Relaxed structures from a DFT study of a neutral Sb atom on As's site in clean GaAs(001)-c(4×4)β

They can include metastable forms and reference structures, such as a clean host or a free molecule. Learned potentials proposed many of the starting structures, and made any amorphous part.

A slab (As61Ga48H12Sb), relaxed in r2SCAN+rVV10 with the first 28 atoms held:
122
Lattice="11.2954 0 0 0 11.2954 0 0 0 32.5" pbc="T T F"
H 3.413 0.589 6
H 9.061 0.589 6
H 5.058 2.235 6
H 10.706 2.235 6
H 0.589 3.413 6
H 6.237 3.413 6
H 3.413 6.237 6
H 9.061 6.237 6
H 5.058 7.882 6
H 10.706 7.882 6
H 0.589 9.061 6
H 6.237 9.061 6
As 4.236 1.412 6.994
As 9.883 1.412 6.994
As 1.412 4.236 6.994
As 7.06 4.236 6.994
As 4.236 7.06 6.994
As 9.883 7.06 6.994
As 1.412 9.883 6.994
As 7.06 9.883 6.994
Ga 0 0 8.406
Ga 5.648 0 8.406
Ga 2.824 2.824 8.406
Ga 8.472 2.824 8.406
Ga 0 5.648 8.406
Ga 5.648 5.648 8.406
Ga 2.824 8.472 8.406
Ga 8.472 8.472 8.406
As 1.423 1.373 9.816
As 7.07 1.373 9.819
As 4.196 4.246 9.822
As 9.845 4.246 9.814
As 1.422 7.02 9.819
As 7.07 7.021 9.814
As 4.196 9.894 9.814
As 9.845 9.894 9.821
Ga 5.61 2.783 11.202
Ga 11.256 2.786 11.193
Ga 5.609 8.433 11.191
Ga 11.258 8.432 11.202
Ga 2.747 5.573 11.269
Ga 8.396 5.572 11.257
Ga 2.749 11.22 11.26
Ga 8.396 11.222 11.269
As 4.188 1.359 12.622
As 9.84 1.372 12.621
As 4.193 7.019 12.618
As 9.834 7.009 12.618
As 1.338 4.166 12.665
As 6.997 4.172 12.663
As 1.351 9.818 12.665
As 6.987 9.812 12.662
Ga 2.772 2.756 14.049
Ga 5.589 5.606 14.048
Ga 8.421 8.404 14.049
Ga 11.239 11.255 14.05
Ga 8.432 2.772 14.058
Ga 11.221 5.596 14.058
Ga 2.789 8.416 14.058
Ga 5.579 11.238 14.058
As 7.009 1.353 15.446
As 4.178 4.185 15.443
As 1.36 7.002 15.446
As 9.826 9.832 15.443
As 1.362 1.355 15.474
As 9.824 4.187 15.497
As 7.008 7.001 15.474
As 4.181 9.83 15.497
Ga 5.589 2.763 16.843
Ga 11.25 8.427 16.845
Ga 11.251 2.766 16.9
Ga 2.758 5.583 16.852
Ga 8.401 5.599 16.913
Ga 5.606 8.407 16.904
Ga 2.761 11.245 16.908
Ga 8.421 11.243 16.853
As 9.831 1.327 18.288
As 4.183 1.39 18.291
As 6.976 4.148 18.288
As 1.388 4.181 18.298
As 4.151 6.978 18.281
As 9.856 7.032 18.28
As 1.325 9.828 18.295
As 7.03 9.853 18.287
Ga 8.414 2.743 19.68
Ga 5.508 5.51 19.689
Ga 11.259 5.6 19.68
Ga 2.747 8.411 19.681
Ga 8.495 8.491 19.693
Ga 5.597 11.26 19.68
Ga 2.778 2.775 19.755
Ga 11.237 11.239 19.753
As 6.999 6.997 20.898
As 9.892 4.117 21.037
As 4.117 9.892 21.038
As 7.01 1.349 21.137
As 1.361 1.36 21.134
As 1.35 7.009 21.137
As 4.151 4.152 21.275
As 9.859 9.86 21.26
Ga 8.411 5.586 22.23
Ga 5.588 8.412 22.229
Ga 8.521 0.145 22.646
Ga 5.503 2.555 22.64
Ga 11.256 2.758 22.584
Ga 2.555 5.502 22.641
Ga 0.146 8.521 22.645
Ga 2.757 11.254 22.585
As 7.106 4.232 23.762
As 9.718 6.946 23.751
As 4.233 7.106 23.759
As 6.946 9.717 23.752
As 4.088 1.273 24.178
As 9.964 1.41 24.175
As 1.273 4.088 24.179
As 1.411 9.963 24.177
As 8.027 8.026 25.236
As 8.846 3.329 25.265
As 10.643 5.2 25.265
As 3.33 8.844 25.264
As 5.199 10.642 25.265
Sb 6.079 6.079 25.389

A slab (As61Ga48H12Sb), relaxed in r2SCAN+rVV10 with the first 28 atoms held:
122
Lattice="11.2954 0 0 0 11.2954 0 0 0 32.5" pbc="T T F"
H 3.413 0.589 6
H 9.061 0.589 6
H 5.058 2.235 6
H 10.706 2.235 6
H 0.589 3.413 6
H 6.237 3.413 6
H 3.413 6.237 6
H 9.061 6.237 6
H 5.058 7.882 6
H 10.706 7.882 6
H 0.589 9.061 6
H 6.237 9.061 6
As 4.236 1.412 6.994
As 9.883 1.412 6.994
As 1.412 4.236 6.994
As 7.06 4.236 6.994
As 4.236 7.06 6.994
As 9.883 7.06 6.994
As 1.412 9.883 6.994
As 7.06 9.883 6.994
Ga 0 0 8.406
Ga 5.648 0 8.406
Ga 2.824 2.824 8.406
Ga 8.472 2.824 8.406
Ga 0 5.648 8.406
Ga 5.648 5.648 8.406
Ga 2.824 8.472 8.406
Ga 8.472 8.472 8.406
As 1.423 1.373 9.816
As 7.07 1.373 9.82
As 4.197 4.246 9.821
As 9.845 4.246 9.815
As 1.423 7.021 9.819
As 7.071 7.021 9.814
As 4.197 9.895 9.814
As 9.845 9.894 9.821
Ga 5.61 2.784 11.202
Ga 11.257 2.786 11.193
Ga 5.61 8.433 11.19
Ga 11.259 8.433 11.202
Ga 2.748 5.573 11.269
Ga 8.396 5.573 11.258
Ga 2.749 11.22 11.26
Ga 8.397 11.222 11.269
As 4.188 1.36 12.622
As 9.841 1.372 12.621
As 4.195 7.019 12.618
As 9.833 7.01 12.619
As 1.339 4.166 12.665
As 6.996 4.173 12.663
As 1.351 9.819 12.666
As 6.988 9.811 12.662
Ga 2.773 2.757 14.05
Ga 8.432 2.772 14.055
Ga 5.59 5.609 14.051
Ga 11.222 5.597 14.056
Ga 2.79 8.415 14.056
Ga 8.421 8.404 14.051
Ga 5.58 11.238 14.056
Ga 11.239 11.255 14.051
As 7.01 1.354 15.444
As 4.178 4.186 15.445
As 1.362 7.002 15.444
As 9.826 9.832 15.445
As 1.362 1.355 15.476
As 9.823 4.187 15.492
As 7.009 7.003 15.48
As 4.182 9.83 15.494
Ga 5.59 2.764 16.841
Ga 11.253 8.426 16.843
Ga 11.247 2.768 16.898
Ga 2.757 5.583 16.854
Ga 8.405 5.597 16.913
Ga 5.605 8.411 16.907
Ga 2.763 11.243 16.907
Ga 8.421 11.245 16.854
As 9.83 1.329 18.29
As 4.185 1.39 18.288
As 6.98 4.144 18.287
As 1.381 4.181 18.297
As 4.15 6.981 18.282
As 9.865 7.026 18.279
As 1.325 9.83 18.294
As 7.029 9.86 18.291
Ga 8.412 2.74 19.689
Ga 2.768 2.768 19.745
Ga 5.513 5.511 19.682
Ga 11.262 5.597 19.694
Ga 2.742 8.411 19.682
Ga 8.502 8.49 19.679
Ga 5.601 11.274 19.688
Ga 11.24 11.244 19.751
As 7.012 6.997 20.885
As 9.888 4.113 21.049
As 4.112 9.9 21.031
As 1.359 1.361 21.142
As 7.009 1.36 21.163
As 4.143 4.148 21.249
As 1.356 7.008 21.152
As 9.863 9.856 21.246
Ga 8.407 5.583 22.235
Ga 5.597 8.422 22.196
Ga 8.53 0.127 22.643
Ga 5.475 2.575 22.644
Ga 11.256 2.762 22.602
Ga 2.581 5.495 22.641
Ga 0.14 8.527 22.648
Ga 2.755 11.249 22.592
As 4.297 7.086 23.738
As 6.943 9.707 23.743
As 7.01 4.326 23.769
As 9.705 6.954 23.752
As 4.081 1.271 24.184
As 10.014 1.333 24.166
As 1.287 4.099 24.178
As 1.438 9.93 24.19
As 6.068 6.126 25.199
As 7.909 7.924 25.196
As 10.754 5.32 25.301
As 3.373 8.808 25.258
As 5.208 10.638 25.258
Sb 8.825 3.327 25.451

A slab (As61Ga48H12Sb), relaxed in r2SCAN+rVV10 with the first 28 atoms held:
122
Lattice="11.2954 0 0 0 11.2954 0 0 0 32.5" pbc="T T F"
H 3.413 0.589 6
H 9.061 0.589 6
H 5.058 2.235 6
H 10.706 2.235 6
H 0.589 3.413 6
H 6.237 3.413 6
H 3.413 6.237 6
H 9.061 6.237 6
H 5.058 7.882 6
H 10.706 7.882 6
H 0.589 9.061 6
H 6.237 9.061 6
As 4.236 1.412 6.994
As 9.883 1.412 6.994
As 1.412 4.236 6.994
As 7.06 4.236 6.994
As 4.236 7.06 6.994
As 9.883 7.06 6.994
As 1.412 9.883 6.994
As 7.06 9.883 6.994
Ga 0 0 8.406
Ga 5.648 0 8.406
Ga 2.824 2.824 8.406
Ga 8.472 2.824 8.406
Ga 0 5.648 8.406
Ga 5.648 5.648 8.406
Ga 2.824 8.472 8.406
Ga 8.472 8.472 8.406
As 1.423 1.373 9.816
As 7.07 1.373 9.819
As 4.197 4.246 9.821
As 9.845 4.247 9.814
As 1.423 7.021 9.819
As 7.071 7.021 9.814
As 4.197 9.895 9.814
As 9.845 9.894 9.821
Ga 5.609 2.783 11.202
Ga 11.257 2.787 11.194
Ga 5.61 8.434 11.191
Ga 11.259 8.433 11.202
Ga 2.748 5.574 11.269
Ga 8.398 5.574 11.257
Ga 2.75 11.22 11.259
Ga 8.397 11.223 11.269
As 4.188 1.36 12.622
As 9.841 1.374 12.622
As 4.196 7.019 12.619
As 9.834 7.01 12.619
As 1.339 4.167 12.666
As 6.998 4.173 12.66
As 1.352 9.819 12.665
As 6.988 9.812 12.663
Ga 5.593 5.607 14.049
Ga 11.24 11.256 14.05
Ga 2.772 2.756 14.05
Ga 8.432 2.775 14.056
Ga 11.223 5.598 14.058
Ga 2.79 8.416 14.057
Ga 8.422 8.406 14.051
Ga 5.579 11.238 14.058
As 7.009 1.356 15.443
As 4.181 4.185 15.442
As 1.362 7.004 15.446
As 9.827 9.834 15.445
As 1.36 1.355 15.476
As 9.823 4.189 15.495
As 7.011 7.001 15.477
As 4.181 9.829 15.497
Ga 5.59 2.765 16.843
Ga 2.762 5.582 16.849
Ga 11.253 8.429 16.846
Ga 11.244 2.766 16.898
Ga 8.408 5.603 16.917
Ga 5.605 8.405 16.904
Ga 2.761 11.244 16.909
Ga 8.421 11.249 16.851
As 9.824 1.331 18.294
As 4.185 1.389 18.289
As 6.98 4.15 18.288
As 1.386 4.179 18.288
As 4.152 6.975 18.284
As 9.866 7.034 18.287
As 1.324 9.83 18.299
As 7.03 9.856 18.281
Ga 2.767 2.77 19.743
Ga 8.41 2.75 19.692
Ga 5.516 5.511 19.692
Ga 11.276 5.599 19.684
Ga 2.745 8.407 19.681
Ga 8.5 8.504 19.687
Ga 5.599 11.259 19.677
Ga 11.232 11.244 19.754
As 7.01 7.01 20.89
As 9.902 4.123 21.039
As 4.115 9.889 21.033
As 7.002 1.347 21.148
As 1.356 1.36 21.136
As 1.364 7.006 21.154
As 4.143 4.142 21.258
As 9.857 9.868 21.266
Ga 8.444 5.619 22.218
Ga 5.601 8.426 22.22
Ga 5.41 2.485 22.622
Ga 11.265 2.771 22.593
Ga 0.135 8.515 22.648
Ga 2.727 11.22 22.578
Ga 8.53 0.164 22.662
Ga 2.589 5.5 22.654
As 9.718 6.963 23.767
As 4.303 7.098 23.773
As 6.938 9.738 23.755
Sb 7.045 4.252 23.906
As 4.023 1.237 24.181
As 10.002 1.405 24.192
As 1.298 4.094 24.181
As 1.408 9.927 24.183
As 7.944 7.99 25.22
As 10.713 5.248 25.288
As 6.051 6.276 25.341
As 3.336 8.814 25.264
As 5.179 10.638 25.269
As 9.004 3.322 25.424

A slab (As61Ga48H12Sb), relaxed in r2SCAN+rVV10 with the first 28 atoms held:
122
Lattice="11.2954 0 0 0 11.2954 0 0 0 32.5" pbc="T T F"
H 3.413 0.589 6
H 9.061 0.589 6
H 5.058 2.235 6
H 10.706 2.235 6
H 0.589 3.413 6
H 6.237 3.413 6
H 3.413 6.237 6
H 9.061 6.237 6
H 5.058 7.882 6
H 10.706 7.882 6
H 0.589 9.061 6
H 6.237 9.061 6
As 4.236 1.412 6.994
As 9.883 1.412 6.994
As 1.412 4.236 6.994
As 7.06 4.236 6.994
As 4.236 7.06 6.994
As 9.883 7.06 6.994
As 1.412 9.883 6.994
As 7.06 9.883 6.994
Ga 0 0 8.406
Ga 5.648 0 8.406
Ga 2.824 2.824 8.406
Ga 8.472 2.824 8.406
Ga 0 5.648 8.406
Ga 5.648 5.648 8.406
Ga 2.824 8.472 8.406
Ga 8.472 8.472 8.406
As 1.423 1.373 9.816
As 7.071 1.373 9.819
As 4.197 4.246 9.821
As 9.845 4.247 9.814
As 1.423 7.021 9.819
As 7.071 7.021 9.814
As 4.197 9.895 9.814
As 9.845 9.894 9.821
Ga 5.611 2.785 11.202
Ga 11.257 2.786 11.193
Ga 5.61 8.434 11.191
Ga 11.259 8.433 11.202
Ga 2.748 5.574 11.269
Ga 8.397 5.574 11.257
Ga 2.749 11.22 11.26
Ga 8.396 11.223 11.269
As 4.188 1.361 12.62
As 9.84 1.373 12.621
As 4.196 7.019 12.618
As 9.834 7.01 12.618
As 1.339 4.167 12.665
As 6.998 4.174 12.663
As 1.352 9.818 12.666
As 6.988 9.812 12.663
Ga 2.773 2.757 14.05
Ga 11.239 11.255 14.05
Ga 8.433 2.774 14.057
Ga 5.592 5.609 14.051
Ga 11.222 5.597 14.057
Ga 2.791 8.415 14.057
Ga 8.422 8.405 14.05
Ga 5.579 11.24 14.056
As 7.008 1.356 15.443
As 4.18 4.186 15.443
As 1.362 7.001 15.445
As 9.826 9.833 15.445
As 1.363 1.354 15.474
As 9.825 4.188 15.496
As 7.01 7.004 15.479
As 4.181 9.832 15.494
Ga 5.588 2.764 16.844
Ga 11.253 8.428 16.843
Ga 11.251 2.765 16.898
Ga 2.761 5.583 16.853
Ga 8.406 5.6 16.915
Ga 5.608 8.415 16.905
Ga 2.76 11.242 16.909
Ga 8.418 11.247 16.85
As 9.83 1.326 18.285
As 4.183 1.385 18.29
As 6.978 4.148 18.287
As 1.395 4.171 18.296
As 4.149 6.99 18.278
As 9.864 7.033 18.281
As 1.324 9.828 18.3
As 7.027 9.866 18.292
Ga 8.412 2.738 19.679
Ga 5.509 5.521 19.676
Ga 11.275 5.597 19.672
Ga 2.749 8.418 19.691
Ga 8.502 8.504 19.684
Ga 5.593 11.271 19.695
Ga 2.775 2.756 19.759
Ga 11.23 11.238 19.754
As 7.004 7.013 20.878
As 9.899 4.115 21.019
As 1.351 1.344 21.148
As 1.361 7 21.142
As 4.111 9.904 21.058
As 7.005 1.362 21.155
As 4.156 4.152 21.246
As 9.858 9.859 21.272
Ga 8.438 5.609 22.19
Ga 5.595 8.419 22.22
Ga 11.243 2.76 22.581
Ga 2.577 5.481 22.634
Ga 0.141 8.499 22.647
Ga 2.719 11.226 22.621
Ga 8.513 0.147 22.66
Ga 5.53 2.626 22.653
As 7.106 4.327 23.734
As 9.721 6.932 23.748
As 4.319 7.033 23.741
As 6.944 9.688 23.78
As 9.928 1.447 24.186
As 1.276 4.079 24.169
As 1.434 9.862 24.203
Sb 4.046 1.347 24.416
As 6.116 6.081 25.191
As 7.936 7.894 25.196
As 8.812 3.379 25.262
As 10.652 5.202 25.261
As 3.347 8.704 25.281
As 5.245 10.444 25.4

A slab (As61Ga48H12Sb), relaxed in r2SCAN+rVV10 with the first 28 atoms held:
122
Lattice="11.2954 0 0 0 11.2954 0 0 0 32.5" pbc="T T F"
H 3.413 0.589 6
H 9.061 0.589 6
H 5.058 2.235 6
H 10.706 2.235 6
H 0.589 3.413 6
H 6.237 3.413 6
H 3.413 6.237 6
H 9.061 6.237 6
H 5.058 7.882 6
H 10.706 7.882 6
H 0.589 9.061 6
H 6.237 9.061 6
As 4.236 1.412 6.994
As 9.883 1.412 6.994
As 1.412 4.236 6.994
As 7.06 4.236 6.994
As 4.236 7.06 6.994
As 9.883 7.06 6.994
As 1.412 9.883 6.994
As 7.06 9.883 6.994
Ga 0 0 8.406
Ga 5.648 0 8.406
Ga 2.824 2.824 8.406
Ga 8.472 2.824 8.406
Ga 0 5.648 8.406
Ga 5.648 5.648 8.406
Ga 2.824 8.472 8.406
Ga 8.472 8.472 8.406
As 1.423 1.373 9.815
As 7.07 1.373 9.821
As 4.197 4.246 9.823
As 9.845 4.247 9.814
As 1.423 7.021 9.821
As 7.071 7.021 9.81
As 4.197 9.894 9.814
As 9.845 9.895 9.823
Ga 5.609 2.784 11.205
Ga 11.258 2.786 11.193
Ga 5.612 8.432 11.187
Ga 11.26 8.434 11.205
Ga 2.747 5.573 11.271
Ga 8.395 5.575 11.254
Ga 2.749 11.221 11.259
Ga 8.397 11.223 11.271
As 4.187 1.359 12.623
As 9.843 1.375 12.623
As 4.2 7.019 12.616
As 9.83 7.01 12.617
As 1.337 4.165 12.667
As 6.998 4.178 12.661
As 1.354 9.821 12.667
As 6.989 9.808 12.661
Ga 2.771 2.755 14.054
Ga 8.435 2.782 14.053
Ga 5.591 5.608 14.054
Ga 11.214 5.595 14.053
Ga 2.799 8.418 14.053
Ga 8.422 8.405 14.054
Ga 5.578 11.23 14.053
Ga 11.241 11.258 14.054
As 7.01 1.355 15.424
As 4.178 4.185 15.446
As 1.362 7.003 15.424
As 9.828 9.835 15.446
As 1.362 1.355 15.485
As 9.822 4.191 15.506
As 7.01 7.003 15.485
As 4.184 9.828 15.506
Ga 5.59 2.748 16.831
Ga 2.742 5.583 16.84
Ga 11.269 8.427 16.831
Ga 8.421 11.263 16.84
Ga 11.248 2.768 16.911
Ga 8.401 5.604 16.929
Ga 5.611 8.406 16.92
Ga 2.763 11.242 16.92
As 9.83 1.326 18.3
As 4.183 1.392 18.3
As 6.971 4.122 18.279
As 1.39 4.18 18.307
As 4.125 6.973 18.273
As 9.889 7.039 18.273
As 1.323 9.828 18.307
As 7.038 9.885 18.28
Ga 5.425 5.427 19.646
Ga 8.586 8.582 19.646
Ga 8.409 2.737 19.699
Ga 11.272 5.604 19.7
Ga 2.74 8.406 19.699
Ga 5.601 11.274 19.699
Ga 2.762 2.759 19.773
Ga 11.248 11.251 19.773
Sb 7.006 7.005 20.909
As 9.93 4.081 21.044
As 4.08 9.93 21.044
As 1.358 1.357 21.17
As 7.006 1.357 21.174
As 1.358 7.004 21.175
As 4.122 4.122 21.298
As 9.888 9.888 21.298
Ga 8.502 5.505 22.311
Ga 5.509 8.504 22.309
Ga 11.261 2.75 22.625
Ga 2.749 11.259 22.625
Ga 8.514 0.151 22.686
Ga 5.496 2.563 22.685
Ga 2.564 5.495 22.686
Ga 0.151 8.514 22.685
As 7.086 4.273 23.824
As 9.735 6.924 23.82
As 4.276 7.086 23.82
As 6.925 9.736 23.823
As 4.078 1.278 24.222
As 9.933 1.437 24.223
As 1.278 4.077 24.223
As 1.437 9.931 24.223
As 6.102 6.103 25.229
As 7.91 7.909 25.23
As 8.827 3.353 25.348
As 10.659 5.187 25.347
As 3.352 8.823 25.347
As 5.184 10.658 25.347

A slab (As61Ga48H12Sb), relaxed in r2SCAN+rVV10 with the first 28 atoms held:
122
Lattice="11.2954 0 0 0 11.2954 0 0 0 32.5" pbc="T T F"
H 3.413 0.589 6
H 9.061 0.589 6
H 5.058 2.235 6
H 10.706 2.235 6
H 0.589 3.413 6
H 6.237 3.413 6
H 3.413 6.237 6
H 9.061 6.237 6
H 5.058 7.882 6
H 10.706 7.882 6
H 0.589 9.061 6
H 6.237 9.061 6
As 4.236 1.412 6.994
As 9.883 1.412 6.994
As 1.412 4.236 6.994
As 7.06 4.236 6.994
As 4.236 7.06 6.994
As 9.883 7.06 6.994
As 1.412 9.883 6.994
As 7.06 9.883 6.994
Ga 0 0 8.406
Ga 5.648 0 8.406
Ga 2.824 2.824 8.406
Ga 8.472 2.824 8.406
Ga 0 5.648 8.406
Ga 5.648 5.648 8.406
Ga 2.824 8.472 8.406
Ga 8.472 8.472 8.406
As 1.423 1.373 9.816
As 7.07 1.373 9.819
As 4.197 4.246 9.818
As 9.845 4.247 9.815
As 1.423 7.021 9.819
As 7.071 7.021 9.814
As 4.197 9.895 9.815
As 9.845 9.895 9.82
Ga 5.609 2.786 11.2
Ga 11.257 2.786 11.195
Ga 5.61 8.434 11.192
Ga 11.258 8.434 11.202
Ga 2.75 5.572 11.266
Ga 8.397 5.574 11.259
Ga 2.749 11.22 11.261
Ga 8.397 11.222 11.268
As 4.188 1.364 12.62
As 9.84 1.372 12.622
As 4.196 7.016 12.617
As 9.835 7.012 12.62
As 1.342 4.167 12.664
As 6.994 4.174 12.661
As 1.35 9.818 12.666
As 6.99 9.813 12.663
Ga 2.772 2.755 14.054
Ga 8.427 2.772 14.054
Ga 5.592 5.609 14.054
Ga 11.228 5.599 14.054
Ga 2.789 8.41 14.053
Ga 8.423 8.407 14.053
Ga 5.582 11.245 14.054
Ga 11.238 11.255 14.053
As 4.179 4.186 15.448
As 1.36 1.353 15.479
As 7.01 1.355 15.451
As 9.825 4.188 15.48
As 1.362 7.003 15.451
As 7.011 7.005 15.481
As 4.182 9.831 15.48
As 9.827 9.834 15.451
Ga 5.586 2.765 16.849
Ga 11.234 2.768 16.892
Ga 2.76 5.581 16.858
Ga 8.42 5.601 16.905
Ga 5.606 8.426 16.897
Ga 11.253 8.429 16.853
Ga 2.762 11.229 16.9
Ga 8.423 11.248 16.862
As 9.833 1.327 18.303
As 4.18 1.368 18.281
As 7.002 4.147 18.275
As 1.365 4.178 18.288
As 4.15 7.005 18.268
As 9.864 7.034 18.291
As 1.324 9.831 18.31
As 7.031 9.861 18.298
Ga 5.576 5.579 19.631
Ga 2.707 2.704 19.708
Ga 8.415 2.742 19.7
Ga 11.263 5.601 19.699
Ga 2.744 8.413 19.7
Ga 8.511 8.508 19.703
Ga 5.598 11.266 19.699
Ga 11.235 11.237 19.779
As 7.028 7.027 20.909
As 9.894 4.117 21.052
As 4.115 9.895 21.053
As 1.342 1.341 21.184
As 7.029 1.333 21.17
As 1.334 7.028 21.17
Sb 4.151 4.152 21.323
As 9.862 9.863 21.285
Ga 8.415 5.585 22.237
Ga 5.586 8.417 22.236
Ga 11.243 2.777 22.627
Ga 2.775 11.242 22.628
Ga 8.534 0.136 22.675
Ga 0.136 8.534 22.675
Ga 5.577 2.48 22.77
Ga 2.479 5.577 22.771
As 7.09 4.289 23.802
As 9.698 6.94 23.78
As 4.29 7.09 23.8
As 6.94 9.698 23.781
As 9.924 1.45 24.219
As 1.449 9.923 24.221
As 4.113 1.224 24.256
As 1.223 4.113 24.258
As 6.088 6.089 25.229
As 7.905 7.904 25.22
As 8.806 3.373 25.328
As 10.599 5.226 25.335
As 3.373 8.805 25.328
As 5.225 10.599 25.334

A slab (As61Ga48H12Sb), relaxed in r2SCAN+rVV10 with the first 28 atoms held:
122
Lattice="11.2954 0 0 0 11.2954 0 0 0 32.5" pbc="T T F"
H 3.413 0.589 6
H 9.061 0.589 6
H 5.058 2.235 6
H 10.706 2.235 6
H 0.589 3.413 6
H 6.237 3.413 6
H 3.413 6.237 6
H 9.061 6.237 6
H 5.058 7.882 6
H 10.706 7.882 6
H 0.589 9.061 6
H 6.237 9.061 6
As 4.236 1.412 6.994
As 9.883 1.412 6.994
As 1.412 4.236 6.994
As 7.06 4.236 6.994
As 4.236 7.06 6.994
As 9.883 7.06 6.994
As 1.412 9.883 6.994
As 7.06 9.883 6.994
Ga 0 0 8.406
Ga 5.648 0 8.406
Ga 2.824 2.824 8.406
Ga 8.472 2.824 8.406
Ga 0 5.648 8.406
Ga 5.648 5.648 8.406
Ga 2.824 8.472 8.406
Ga 8.472 8.472 8.406
As 1.422 1.374 9.816
As 7.07 1.373 9.82
As 4.197 4.246 9.823
As 9.845 4.246 9.811
As 1.423 7.021 9.82
As 7.07 7.021 9.814
As 4.197 9.895 9.813
As 9.845 9.895 9.823
Ga 5.61 2.784 11.204
Ga 11.255 2.788 11.192
Ga 5.609 8.435 11.19
Ga 11.26 8.433 11.204
Ga 2.748 5.574 11.271
Ga 8.399 5.572 11.253
Ga 2.75 11.22 11.258
Ga 8.396 11.222 11.271
As 4.187 1.358 12.622
As 9.839 1.377 12.622
As 4.196 7.022 12.62
As 9.835 7.006 12.616
As 1.335 4.168 12.665
As 7.002 4.173 12.66
As 1.354 9.82 12.666
As 6.986 9.811 12.664
Ga 2.767 2.754 14.046
Ga 5.599 5.61 14.045
Ga 8.42 8.397 14.045
Ga 11.242 11.262 14.046
Ga 8.431 2.774 14.062
Ga 11.222 5.599 14.062
Ga 2.791 8.418 14.061
Ga 5.578 11.238 14.061
As 7.006 1.355 15.449
As 4.182 4.185 15.423
As 1.362 7.006 15.45
As 9.828 9.83 15.424
As 1.36 1.357 15.483
As 9.823 4.189 15.503
As 7.011 7.001 15.484
As 4.181 9.832 15.505
Ga 5.572 2.767 16.838
Ga 2.776 5.58 16.837
Ga 11.25 8.444 16.838
Ga 8.425 11.23 16.837
Ga 11.246 2.77 16.91
Ga 8.406 5.599 16.926
Ga 5.608 8.409 16.914
Ga 2.76 11.245 16.921
As 9.827 1.303 18.278
As 4.177 1.395 18.304
As 6.956 4.145 18.283
As 1.412 4.184 18.285
As 4.148 6.978 18.285
As 9.865 7.055 18.276
As 1.321 9.833 18.312
As 7.033 9.863 18.292
Ga 8.343 2.67 19.642
Ga 0.043 5.67 19.642
Ga 5.501 5.51 19.7
Ga 2.752 8.415 19.693
Ga 8.503 8.507 19.7
Ga 5.592 11.261 19.692
Ga 2.767 2.773 19.778
Ga 11.234 11.246 19.778
As 6.978 7.032 20.888
As 4.12 9.89 21.037
Sb 9.929 4.082 21.099
As 1.378 1.336 21.181
As 6.982 1.334 21.176
As 1.381 7.028 21.177
As 4.142 4.153 21.287
As 9.857 9.869 21.287
Ga 5.583 8.43 22.233
Ga 8.336 5.671 22.292
Ga 2.784 11.224 22.601
Ga 8.52 0.151 22.685
Ga 5.486 2.577 22.674
Ga 2.564 5.489 22.685
Ga 0.137 8.525 22.675
Ga 0.053 2.662 22.77
As 7.03 4.332 23.811
As 9.677 6.979 23.808
As 4.297 7.079 23.779
As 6.931 9.714 23.782
As 4.076 1.27 24.201
As 1.445 9.933 24.202
As 9.893 1.403 24.301
As 1.312 4.118 24.302
As 8.788 3.397 25.305
As 10.615 5.226 25.307
As 6.065 6.134 25.266
As 7.879 7.945 25.266
As 3.365 8.81 25.294
As 5.197 10.645 25.295
